Relaxed structures from a DFT study of a vacancy of O at the 180° domain wall on (010) in polar orthorhombic (Pca21) HfO2

They can include metastable forms and reference structures, such as a clean host or a free molecule. Learned potentials proposed many of the starting structures, and made any amorphous part.

The defect with the wall at one place (Hf56O111, charge +1, net moment 1 μB), relaxed in r2SCAN+rVV10:
167
Lattice="5.0433 5.2312 0 -5.0433 5.2312 0 0.0001 0.0002 35.0619" pbc="T T T"
O -1.256 1.361 0.226
O -3.778 6.478 0.228
O 1.266 6.478 0.228
O -1.256 6.592 0.227
Hf 0.04 2.793 1.165
Hf -2.482 5.047 1.166
Hf 2.561 5.047 1.166
Hf 0.04 8.025 1.165
O -3.13 3.276 2.109
O 1.914 3.276 2.109
O -0.608 4.565 2.109
O -0.608 9.796 2.109
O -0.605 1.945 2.887
O -3.126 5.897 2.887
O 1.917 5.897 2.887
O -0.605 7.177 2.887
Hf 0.052 0.175 3.848
Hf 0.052 5.406 3.848
Hf -2.469 7.669 3.849
Hf 2.574 7.669 3.849
O -1.212 3.856 4.79
O -3.733 3.989 4.79
O 1.31 3.99 4.79
O -1.212 9.087 4.79
O 1.309 1.374 5.221
O -1.212 6.471 5.221
O 3.831 6.471 5.221
O 1.309 6.605 5.221
Hf 0.051 2.792 6.166
Hf -2.471 5.055 6.166
Hf 2.573 5.055 6.166
Hf 0.051 8.023 6.166
O -3.128 3.284 7.124
O 1.915 3.284 7.124
O -0.606 4.564 7.124
O -0.606 9.795 7.124
O -0.613 1.953 7.901
O -3.134 5.896 7.902
O 1.909 5.896 7.902
O -0.613 7.184 7.902
Hf 0.034 0.183 8.849
Hf 0.034 5.414 8.849
Hf -2.487 7.667 8.849
Hf 2.556 7.667 8.849
O 1.259 3.868 9.783
O -1.263 3.984 9.783
O 3.78 3.983 9.783
O 1.259 9.099 9.784
O 1.286 1.371 10.238
O -1.235 6.481 10.239
O 3.808 6.481 10.239
O 1.286 6.602 10.239
Hf -0.014 2.799 11.149
Hf -2.536 5.054 11.15
Hf 2.507 5.054 11.15
Hf -0.015 8.03 11.15
O -1.885 3.288 12.123
O 3.157 3.288 12.123
O 0.635 4.567 12.123
O 0.635 9.798 12.123
O 0.617 1.954 12.896
O -1.907 5.9 12.898
O 3.137 5.901 12.897
O 0.615 7.186 12.898
Hf -0.044 0.183 13.831
Hf -0.045 5.411 13.833
Hf -2.567 7.675 13.832
Hf 2.477 7.676 13.832
O 1.224 3.856 14.807
O -1.296 3.999 14.811
O 3.747 4 14.807
O 1.226 9.092 14.808
O -1.31 1.391 15.227
O -3.833 6.47 15.232
O 1.211 6.471 15.228
O -1.311 6.62 15.231
Hf -0.044 8.029 16.149
Hf -0.042 2.792 16.159
Hf -2.565 5.067 16.157
Hf 2.48 5.067 16.152
O -1.877 3.314 17.166
O 3.165 3.312 17.162
O 0.639 4.551 17.154
O 0.641 9.779 17.166
O 0.626 1.943 17.906
O -1.908 5.917 17.901
O 3.147 5.918 17.885
O 0.62 7.176 17.889
Hf -0.059 0.183 18.844
Hf -0.058 5.422 18.828
Hf -2.576 7.69 18.841
Hf 2.447 7.679 18.831
O 1.205 3.866 19.813
O -1.302 4.012 19.838
O 3.73 4.019 19.84
O 1.215 9.092 19.842
O -1.342 1.404 20.218
O 1.187 6.452 20.241
O -1.327 6.641 20.235
O 1.179 1.267 20.291
Hf -0.091 2.827 21.107
Hf -2.579 5.089 21.197
Hf 2.471 5.065 21.179
Hf -0.051 8.021 21.182
O -1.864 3.326 22.189
O 3.186 3.324 22.202
O 0.674 4.443 22.223
O -4.392 4.593 22.198
O 3.219 5.945 22.867
O -1.887 5.951 22.894
O 0.651 7.136 22.877
Hf 4.947 5.315 23.913
Hf -0.052 5.385 23.883
Hf -2.5 7.697 23.922
Hf 2.474 7.669 23.879
O 1.196 3.796 24.828
O -1.33 4.015 24.84
O 3.717 3.994 24.862
O 1.191 9.026 24.852
O -3.836 6.441 25.083
O -1.31 1.377 25.243
O 1.213 6.421 25.231
O -1.302 6.621 25.26
Hf -0.069 2.78 26.219
Hf -2.587 5.058 26.223
Hf 2.453 5.056 26.26
Hf -0.035 7.99 26.258
O -1.89 3.302 27.181
O 3.169 3.294 27.192
O 0.633 4.536 27.186
O 0.63 9.783 27.169
O 0.68 1.898 27.864
O -1.858 5.914 27.901
O 3.18 5.923 27.913
O 0.673 7.14 27.918
Hf -0.032 0.162 28.916
Hf -0.034 5.39 28.924
Hf -2.553 7.665 28.913
Hf 2.495 7.674 28.925
O 1.218 3.834 29.841
O -1.303 3.995 29.849
O 3.742 3.996 29.845
O 1.218 9.072 29.841
O -1.282 1.375 30.262
O -3.811 6.46 30.253
O 1.236 6.461 30.267
O -1.287 6.604 30.261
Hf -0.035 2.786 31.245
Hf 2.486 5.048 31.242
Hf -2.561 5.051 31.245
Hf -0.037 8.016 31.242
O -1.898 3.276 32.176
O 3.146 3.274 32.176
O 0.625 4.56 32.176
O 0.623 9.793 32.175
O 0.648 1.939 32.947
O -1.876 5.896 32.949
O 3.167 5.897 32.947
O 0.644 7.173 32.95
Hf -0.007 0.175 33.926
Hf -0.006 5.407 33.925
Hf -2.528 7.663 33.927
Hf 2.514 7.663 33.925
O -1.228 3.858 34.834
O -3.749 3.981 34.834
O 1.294 3.98 34.834
O -1.228 9.09 34.835

The defect with the wall at one place (Hf56O111, charge +1, net moment 1 μB), relaxed in r2SCAN+rVV10:
167
Lattice="5.0433 5.2312 0 -5.0433 5.2312 0 0.0001 0.0002 35.0619" pbc="T T T"
O -1.224 1.372 0.229
O -3.746 6.482 0.23
O 1.297 6.481 0.23
O -1.224 6.603 0.23
Hf 0.076 2.8 1.14
Hf -2.445 5.055 1.142
Hf 2.598 5.055 1.141
Hf 0.076 8.03 1.141
O -3.095 3.288 2.114
O 1.947 3.289 2.114
O -0.573 4.567 2.114
O -0.573 9.798 2.114
O -0.555 1.955 2.887
O -3.075 5.902 2.888
O 1.969 5.901 2.889
O -0.553 7.186 2.889
Hf 0.106 0.184 3.823
Hf 0.107 5.411 3.825
Hf -2.415 7.677 3.824
Hf 2.629 7.676 3.824
O -1.162 3.856 4.798
O -3.684 4 4.797
O 1.359 3.999 4.803
O -1.163 9.093 4.799
O -1.148 1.239 5.223
O -1.149 6.471 5.219
O -3.671 6.622 5.218
O 1.373 6.621 5.222
Hf -2.417 5.067 6.144
Hf 2.627 5.067 6.149
Hf 0.106 8.03 6.14
Hf 0.104 2.792 6.151
O -0.577 4.552 7.145
O -3.103 3.313 7.153
O 1.939 3.314 7.158
O -0.579 9.78 7.157
O -0.564 1.942 7.897
O -3.085 5.918 7.876
O 1.97 5.918 7.892
O -0.558 7.177 7.881
Hf 0.122 0.184 8.835
Hf 0.121 5.422 8.819
Hf -2.384 7.68 8.822
Hf 2.639 7.69 8.833
O -1.143 3.866 9.804
O -3.667 4.019 9.831
O 1.365 4.013 9.829
O -1.152 9.092 9.834
O -1.123 6.452 10.232
O -3.638 6.637 10.208
O 1.391 6.641 10.227
O -1.116 1.267 10.282
Hf 0.153 2.827 11.098
Hf -2.408 5.066 11.17
Hf 2.641 5.089 11.189
Hf 0.114 8.022 11.173
O -3.123 3.324 12.194
O 1.925 3.326 12.179
O -0.612 4.443 12.212
O -0.588 9.824 12.189
O -3.158 5.946 12.858
O 1.948 5.951 12.886
O -0.589 7.136 12.868
Hf -4.886 5.316 13.904
Hf 0.113 5.386 13.874
Hf -2.413 7.669 13.87
Hf 2.561 7.697 13.912
O -1.136 3.796 14.817
O 1.391 4.015 14.83
O -1.13 9.027 14.842
O -3.657 3.994 14.853
O -1.146 1.211 15.074
O -1.152 6.422 15.221
O -3.672 6.608 15.233
O 1.362 6.62 15.251
Hf 0.128 2.781 16.209
Hf -2.394 5.057 16.25
Hf 2.647 5.059 16.213
Hf 0.096 7.99 16.248
O -3.108 3.295 17.181
O 1.95 3.302 17.171
O -0.573 4.537 17.175
O -0.57 9.784 17.158
O -0.62 1.899 17.854
O -3.12 5.923 17.903
O 1.919 5.914 17.891
O -0.613 7.141 17.908
Hf 0.091 0.163 18.906
Hf 0.094 5.391 18.914
Hf -2.435 7.675 18.915
Hf 2.612 7.666 18.903
O -1.158 3.835 19.83
O -3.683 3.996 19.834
O 1.362 3.996 19.838
O -1.159 9.073 19.83
O -1.173 1.23 20.243
O -1.177 6.462 20.257
O -3.702 6.607 20.251
O 1.346 6.604 20.251
Hf 0.095 2.786 21.235
Hf -2.427 5.049 21.233
Hf 2.62 5.052 21.235
Hf 0.096 8.017 21.232
O -3.087 3.275 22.165
O 1.957 3.277 22.165
O -0.566 4.561 22.165
O -0.564 9.793 22.164
O -0.589 1.939 22.937
O -3.108 5.897 22.936
O 1.936 5.897 22.938
O -0.584 7.174 22.94
Hf 0.066 0.175 23.916
Hf 0.066 5.407 23.915
Hf -2.455 7.664 23.915
Hf 2.587 7.663 23.917
O 1.287 3.859 24.823
O -1.235 3.981 24.823
O 3.808 3.982 24.823
O 1.287 9.09 24.824
O -1.206 6.479 25.279
O 3.837 6.479 25.279
O -3.728 6.593 25.277
O 1.315 6.593 25.279
Hf 0.02 2.794 26.217
Hf -2.502 5.048 26.218
Hf 2.541 5.048 26.218
Hf 0.02 8.025 26.217
O -1.854 3.277 27.161
O -4.376 4.566 27.161
O 0.667 4.566 27.161
O -1.854 8.508 27.161
O 0.666 1.946 27.938
O -1.856 5.898 27.939
O 3.186 5.898 27.939
O 0.665 7.178 27.939
Hf 0.009 0.175 28.901
Hf 0.009 5.407 28.9
Hf -2.513 7.67 28.901
Hf 2.53 7.67 28.901
O 1.273 3.856 29.842
O -1.249 3.99 29.842
O 3.794 3.99 29.842
O 1.273 9.088 29.842
O -1.248 1.375 30.273
O -3.77 6.472 30.273
O 1.273 6.473 30.273
O -1.248 6.606 30.273
Hf 0.01 2.792 31.218
Hf -2.511 5.056 31.219
Hf 2.532 5.056 31.219
Hf 0.01 8.024 31.218
O -1.853 3.285 32.176
O -4.375 4.565 32.176
O 0.668 4.565 32.176
O -1.853 8.516 32.176
O 0.675 1.954 32.954
O -1.847 5.897 32.954
O 3.196 5.897 32.954
O 0.675 7.185 32.954
Hf 0.028 0.184 33.902
Hf 0.028 5.415 33.902
Hf -2.494 7.669 33.902
Hf 2.549 7.669 33.902
O -1.197 3.869 34.836
O -3.718 3.984 34.836
O 1.325 3.984 34.836
O -1.197 9.1 34.837

The defect with the wall at one place (Hf56O111, charge +1, net moment 1 μB), relaxed in r2SCAN+rVV10:
167
Lattice="5.0433 5.2312 0 -5.0433 5.2312 0 0.0001 0.0002 35.0619" pbc="T T T"
O -1.265 1.366 0.229
O -3.787 6.48 0.23
O 1.256 6.48 0.23
O -1.265 6.597 0.229
Hf 0.031 2.796 1.154
Hf -2.49 5.051 1.155
Hf 2.553 5.051 1.155
Hf 0.031 8.028 1.154
O -3.14 3.282 2.112
O 1.904 3.282 2.112
O -0.618 4.567 2.112
O -0.618 9.798 2.112
O -0.609 1.952 2.89
O -3.13 5.898 2.89
O 1.913 5.898 2.89
O -0.609 7.183 2.89
Hf 0.047 0.179 3.837
Hf 0.047 5.41 3.837
Hf -2.475 7.672 3.838
Hf 2.568 7.672 3.838
O -1.221 3.86 4.793
O -3.743 3.992 4.793
O 1.301 3.993 4.792
O -1.221 9.091 4.793
O 1.307 1.378 5.223
O -1.215 6.474 5.224
O 3.828 6.474 5.223
O 1.306 6.61 5.223
Hf 0.044 2.795 6.154
Hf -2.477 5.059 6.155
Hf 2.566 5.059 6.156
Hf 0.044 8.025 6.156
O -3.137 3.29 7.127
O 1.907 3.289 7.126
O -0.615 4.565 7.127
O -0.614 9.796 7.126
O -0.615 1.959 7.903
O -3.137 5.898 7.904
O 1.907 5.897 7.905
O -0.615 7.189 7.905
Hf 0.031 0.189 8.837
Hf 0.031 5.417 8.84
Hf -2.492 7.67 8.839
Hf 2.553 7.672 8.839
O 1.256 3.871 9.784
O -1.265 3.984 9.789
O 3.778 3.985 9.784
O 1.257 9.107 9.787
O 1.284 1.376 10.244
O -1.238 6.482 10.244
O 3.807 6.483 10.24
O 1.284 6.61 10.241
Hf -0.018 2.8 11.144
Hf -2.541 5.059 11.143
Hf 2.503 5.059 11.137
Hf -0.021 8.037 11.134
O -1.887 3.295 12.132
O 3.154 3.294 12.128
O 0.629 4.571 12.119
O 0.63 9.798 12.131
O 0.609 1.958 12.91
O -1.926 5.902 12.906
O 3.129 5.902 12.89
O 0.603 7.193 12.895
Hf -0.055 0.187 13.83
Hf -0.054 5.426 13.814
Hf -2.572 7.686 13.827
Hf 2.451 7.675 13.817
O 1.211 3.873 14.792
O -1.297 4.006 14.816
O 3.736 4.013 14.819
O 1.22 9.099 14.822
O -1.334 1.4 15.206
O 1.194 6.456 15.23
O -1.319 6.636 15.224
O 1.187 1.272 15.28
Hf -0.085 2.829 16.088
Hf -2.572 5.088 16.179
Hf 2.478 5.064 16.161
Hf -0.044 8.022 16.164
O -1.86 3.325 17.17
O 3.19 3.323 17.183
O 0.678 4.442 17.204
O -4.389 4.594 17.179
O -1.885 5.949 17.879
O 3.219 5.944 17.852
O 0.652 7.137 17.861
Hf 4.949 5.315 18.895
Hf -0.049 5.386 18.865
Hf -2.498 7.697 18.903
Hf 2.477 7.669 18.861
O 1.199 3.796 19.81
O -1.328 4.015 19.822
O 3.72 3.994 19.844
O 1.194 9.027 19.834
O -3.834 6.442 20.064
O -1.308 1.377 20.225
O 1.215 6.422 20.213
O -1.299 6.621 20.242
Hf -0.067 2.78 21.201
Hf -2.585 5.059 21.204
Hf 2.455 5.057 21.241
Hf -0.033 7.99 21.24
O -1.888 3.303 22.164
O 3.172 3.296 22.175
O 0.636 4.535 22.169
O 0.633 9.783 22.152
O 0.681 1.897 22.845
O -1.858 5.915 22.881
O 3.18 5.925 22.894
O 0.673 7.14 22.898
Hf -0.035 0.161 23.897
Hf -0.037 5.389 23.905
Hf -2.555 7.667 23.894
Hf 2.492 7.676 23.907
O 1.213 3.83 24.828
O -1.308 4 24.836
O 3.738 4 24.833
O 1.214 9.068 24.829
O -1.284 1.382 25.24
O -3.813 6.454 25.231
O 1.234 6.455 25.246
O -1.289 6.611 25.239
Hf -0.036 2.783 26.231
Hf -2.562 5.055 26.23
Hf 2.486 5.052 26.228
Hf -0.038 8.013 26.228
O -1.877 3.292 27.18
O 3.167 3.29 27.18
O 0.646 4.545 27.18
O 0.644 9.777 27.179
O 0.662 1.92 27.912
O -1.863 5.915 27.913
O 3.181 5.916 27.911
O 0.657 7.155 27.915
Hf -0.028 0.167 28.91
Hf -0.027 5.399 28.91
Hf -2.548 7.671 28.911
Hf 2.493 7.671 28.91
O 1.227 3.844 29.846
O -1.294 3.995 29.845
O 3.749 3.995 29.846
O 1.227 9.076 29.846
O -1.286 1.375 30.265
O -3.808 6.465 30.266
O 1.236 6.465 30.267
O -1.286 6.606 30.267
Hf -0.034 2.789 31.232
Hf -2.555 5.052 31.233
Hf 2.488 5.052 31.233
Hf -0.034 8.02 31.232
O -1.896 3.279 32.177
O 3.147 3.279 32.177
O 0.625 4.563 32.177
O 0.625 9.794 32.177
O 0.638 1.946 32.952
O -1.884 5.897 32.952
O 3.159 5.897 32.952
O 0.638 7.178 32.952
Hf -0.013 0.179 33.914
Hf -0.014 5.41 33.915
Hf -2.535 7.666 33.915
Hf 2.508 7.666 33.915
O -1.238 3.864 34.836
O -3.759 3.982 34.836
O 1.284 3.982 34.836
O -1.238 9.095 34.836

The defect with the wall at one place (Hf56O111, charge +1, net moment 1 μB), relaxed in r2SCAN+rVV10:
167
Lattice="5.0433 5.2312 0 -5.0433 5.2312 0 0.0001 0.0002 35.0619" pbc="T T T"
O -1.269 1.367 0.229
O -3.791 6.482 0.23
O 1.252 6.482 0.23
O -1.269 6.598 0.229
Hf 0.027 2.798 1.155
Hf -2.495 5.053 1.156
Hf 2.548 5.053 1.156
Hf 0.027 8.029 1.155
O -3.147 3.285 2.114
O 1.896 3.285 2.114
O -0.625 4.567 2.114
O -0.625 9.799 2.114
O -0.616 1.953 2.889
O -3.137 5.901 2.889
O 1.906 5.901 2.889
O -0.616 7.184 2.889
Hf 0.042 0.181 3.838
Hf 0.042 5.412 3.838
Hf -2.479 7.675 3.838
Hf 2.564 7.675 3.838
O -1.227 3.859 4.799
O -3.748 3.999 4.799
O 1.295 3.999 4.799
O -1.227 9.09 4.799
O 1.301 1.388 5.221
O -1.221 6.471 5.221
O 3.823 6.471 5.221
O 1.3 6.619 5.221
Hf 0.035 2.795 6.159
Hf -2.487 5.066 6.16
Hf 2.556 5.066 6.161
Hf 0.035 8.026 6.16
O -0.648 9.784 7.15
O -3.171 3.31 7.15
O 1.874 3.309 7.15
O -0.649 4.553 7.15
O -0.64 1.946 7.889
O -3.163 5.919 7.889
O 1.881 5.919 7.888
O -0.642 7.176 7.888
Hf 0.037 0.184 8.841
Hf 0.035 5.414 8.842
Hf -2.486 7.681 8.843
Hf 2.559 7.683 8.842
O -1.235 3.862 9.82
O -3.754 4.008 9.818
O 1.288 4.004 9.816
O -1.233 9.093 9.816
O 1.304 1.389 10.243
O -1.219 6.476 10.239
O 3.825 6.476 10.239
O 1.303 6.624 10.236
Hf 0.036 2.799 11.167
Hf -2.486 5.069 11.169
Hf 2.558 5.066 11.16
Hf 0.036 8.033 11.16
O 1.9 3.298 12.148
O -0.629 4.568 12.149
O -3.153 3.305 12.151
O -0.628 9.803 12.153
O -0.621 1.964 12.926
O -3.141 5.904 12.944
O 1.889 5.911 12.909
O -0.625 7.202 12.919
Hf 0.024 5.435 13.839
Hf 2.534 7.666 13.846
Hf 0.028 0.185 13.852
Hf -2.494 7.681 13.855
O 1.245 3.888 14.788
O -1.265 3.985 14.808
O 3.773 3.985 14.814
O 1.256 9.106 14.82
O 3.795 6.479 15.242
O 1.276 1.405 15.307
O -1.239 6.485 15.256
O 1.28 6.596 15.26
Hf -0.06 2.834 16.089
Hf 2.509 5.049 16.163
Hf -2.545 5.074 16.182
Hf -0.015 8.025 16.167
O -1.871 3.296 17.15
O 0.665 4.458 17.186
O -4.403 4.613 17.158
O -1.864 8.528 17.164
O -1.899 5.925 17.905
O 3.189 5.915 17.885
O 0.63 7.153 17.891
Hf 4.957 5.317 18.897
Hf -0.04 5.386 18.871
Hf -2.483 7.688 18.907
Hf 2.484 7.661 18.867
O 1.212 3.799 19.802
O -1.316 4.003 19.818
O 3.735 3.984 19.841
O 1.206 9.034 19.829
O -3.825 6.447 20.069
O -1.295 1.369 20.232
O 1.227 6.426 20.222
O -1.287 6.611 20.252
Hf -0.054 2.779 21.198
Hf -2.574 5.054 21.203
Hf 2.467 5.052 21.24
Hf -0.021 7.99 21.239
O 0.64 9.782 22.15
O -1.881 3.299 22.161
O 0.643 4.534 22.165
O -1.865 8.523 22.172
O 0.684 1.896 22.846
O -1.856 5.91 22.884
O 3.183 5.921 22.896
O 0.675 7.14 22.901
Hf -0.029 0.16 23.897
Hf -0.032 5.387 23.904
Hf -2.55 7.664 23.894
Hf 2.498 7.674 23.906
O 1.218 3.829 24.827
O -1.302 3.998 24.835
O 3.743 3.998 24.831
O 1.219 9.067 24.828
O -1.279 1.38 25.239
O -3.808 6.454 25.231
O 1.239 6.454 25.246
O -1.284 6.608 25.239
Hf -0.032 2.782 26.23
Hf -2.558 5.054 26.229
Hf 2.49 5.051 26.227
Hf -0.034 8.012 26.227
O -1.874 3.291 27.179
O 3.17 3.288 27.179
O 0.649 4.545 27.179
O 0.647 9.777 27.178
O 0.663 1.919 27.911
O -1.861 5.915 27.913
O 3.183 5.915 27.91
O 0.659 7.154 27.914
Hf -0.027 0.167 28.91
Hf -0.026 5.398 28.909
Hf -2.547 7.671 28.911
Hf 2.494 7.671 28.909
O 1.228 3.844 29.845
O -1.294 3.995 29.845
O 3.749 3.995 29.845
O 1.228 9.076 29.845
O -1.286 1.375 30.264
O -3.808 6.465 30.266
O 1.236 6.465 30.266
O -1.285 6.606 30.266
Hf -0.034 2.789 31.231
Hf -2.555 5.053 31.232
Hf 2.487 5.053 31.232
Hf -0.034 8.02 31.232
O -1.898 3.28 32.177
O 3.146 3.28 32.177
O 0.623 4.564 32.177
O 0.623 9.795 32.177
O 0.636 1.947 32.951
O -1.886 5.898 32.952
O 3.157 5.898 32.951
O 0.636 7.178 32.951
Hf -0.017 0.18 33.914
Hf -0.017 5.411 33.914
Hf -2.538 7.667 33.915
Hf 2.505 7.667 33.915
O -1.242 3.865 34.837
O -3.763 3.983 34.836
O 1.281 3.983 34.836
O -1.242 9.097 34.837

The defect with the wall at one place (Hf56O111, charge +1, net moment 1 μB), relaxed in r2SCAN+rVV10:
167
Lattice="5.0433 5.2312 0 -5.0433 5.2312 0 0.0001 0.0002 35.0619" pbc="T T T"
O -1.214 1.366 0.225
O -3.736 6.48 0.226
O 1.307 6.48 0.226
O -1.214 6.597 0.225
Hf 0.084 2.796 1.151
Hf -2.438 5.051 1.151
Hf 2.605 5.051 1.151
Hf 0.084 8.027 1.151
O -3.09 3.283 2.11
O 1.954 3.283 2.11
O -0.567 4.565 2.11
O -0.567 9.796 2.11
O -0.556 1.95 2.884
O -3.077 5.899 2.885
O 1.966 5.899 2.885
O -0.556 7.181 2.884
Hf 0.104 0.178 3.833
Hf 0.104 5.409 3.833
Hf -2.418 7.673 3.833
Hf 2.625 7.673 3.834
O -1.164 3.856 4.795
O -3.685 3.997 4.795
O 1.358 3.997 4.795
O -1.164 9.087 4.795
O -1.157 1.236 5.216
O -1.157 6.467 5.216
O -3.679 6.617 5.216
O 1.364 6.617 5.216
Hf 0.099 2.792 6.154
Hf -2.423 5.063 6.156
Hf 2.621 5.063 6.156
Hf 0.099 8.023 6.155
O -3.107 3.307 7.148
O 1.935 3.308 7.148
O -0.585 4.548 7.148
O -0.585 9.779 7.147
O -0.575 1.94 7.881
O -3.095 5.917 7.882
O 1.949 5.916 7.883
O -0.573 7.172 7.883
Hf 0.107 0.181 8.835
Hf 0.108 5.408 8.837
Hf -2.414 7.681 8.837
Hf 2.63 7.679 8.836
O -1.161 3.851 9.817
O -3.683 4.007 9.817
O 1.361 4.006 9.821
O -1.162 9.087 9.819
O -1.145 1.235 10.234
O -1.146 6.468 10.23
O -3.668 6.627 10.229
O 1.376 6.625 10.232
Hf 0.105 2.792 11.167
Hf -2.416 5.069 11.16
Hf 2.628 5.069 11.165
Hf 0.108 8.029 11.157
O -3.102 3.313 12.169
O 1.94 3.314 12.172
O -0.575 4.554 12.159
O -0.579 9.78 12.172
O -0.568 1.945 12.913
O -3.089 5.918 12.893
O 1.964 5.919 12.907
O -0.564 7.179 12.898
Hf 0.112 5.425 13.836
Hf -2.392 7.679 13.839
Hf 2.63 7.689 13.85
Hf 0.113 0.185 13.851
O -1.153 3.875 14.81
O -3.679 4.013 14.84
O 1.357 4.009 14.834
O -1.162 9.098 14.845
O -3.648 6.627 15.229
O 1.379 6.632 15.248
O -1.129 1.276 15.297
O -1.133 6.461 15.257
Hf 0.148 2.833 16.103
Hf -2.417 5.062 16.182
Hf 2.634 5.087 16.204
Hf 0.105 8.025 16.186
O -3.094 3.299 17.176
O 1.952 3.305 17.161
O -0.586 4.463 17.201
O -0.565 9.845 17.179
O -3.142 5.915 17.903
O 1.949 5.923 17.929
O -0.582 7.167 17.913
Hf -4.935 5.332 18.925
Hf 0.061 5.4 18.893
Hf -2.461 7.661 18.883
Hf 2.513 7.692 18.927
O 1.276 3.853 19.802
O -1.254 3.971 19.794
O 3.801 3.968 19.825
O 1.261 9.08 19.83
O -1.191 1.274 20.101
O -1.21 6.466 20.255
O -3.729 6.582 20.26
O 1.306 6.593 20.282
Hf 0.021 2.789 21.204
Hf 2.534 5.047 21.191
Hf -2.495 5.051 21.229
Hf -0.013 8.004 21.246
O -1.849 3.268 22.133
O -4.375 4.556 22.144
O 0.675 4.559 22.138
O -1.868 8.507 22.152
O 0.678 1.935 22.908
O -1.841 5.9 22.917
O 3.218 5.919 22.864
O 0.668 7.163 22.93
Hf 0.011 0.169 23.895
Hf 0.014 5.39 23.905
Hf -2.516 7.668 23.908
Hf 2.533 7.669 23.897
O 1.262 3.84 24.829
O -1.26 3.989 24.824
O 3.783 3.996 24.821
O 1.265 9.073 24.824
O -1.244 1.374 25.233
O -3.765 6.458 25.246
O 1.286 6.455 25.245
O -1.239 6.603 25.249
Hf 0.008 2.78 26.226
Hf -2.511 5.051 26.226
Hf 2.534 5.05 26.227
Hf 0.013 8.014 26.223
O -1.832 3.287 27.174
O -4.353 4.545 27.175
O 0.69 4.543 27.176
O -1.829 8.519 27.174
O 0.703 1.923 27.912
O -1.821 5.911 27.914
O 3.228 5.914 27.91
O 0.704 7.153 27.91
Hf 0.021 0.167 28.907
Hf 0.02 5.398 28.906
Hf -2.501 7.67 28.907
Hf 2.541 7.67 28.908
O 1.276 3.844 29.842
O -1.246 3.993 29.842
O 3.797 3.994 29.841
O 1.276 9.075 29.842
O -1.238 1.374 30.263
O -3.759 6.464 30.264
O 1.284 6.464 30.262
O -1.237 6.605 30.264
Hf 0.015 2.788 31.228
Hf -2.506 5.052 31.229
Hf 2.537 5.052 31.229
Hf 0.015 8.019 31.228
O -1.846 3.279 32.174
O -4.369 4.562 32.173
O 0.675 4.562 32.173
O -1.846 8.51 32.174
O 0.689 1.946 32.948
O -1.833 5.896 32.948
O 3.21 5.896 32.948
O 0.689 7.177 32.948
Hf 0.037 0.179 33.911
Hf 0.037 5.41 33.911
Hf -2.484 7.665 33.912
Hf 2.559 7.665 33.912
O -1.186 3.863 34.833
O -3.707 3.982 34.832
O 1.336 3.982 34.832
O -1.186 9.095 34.833
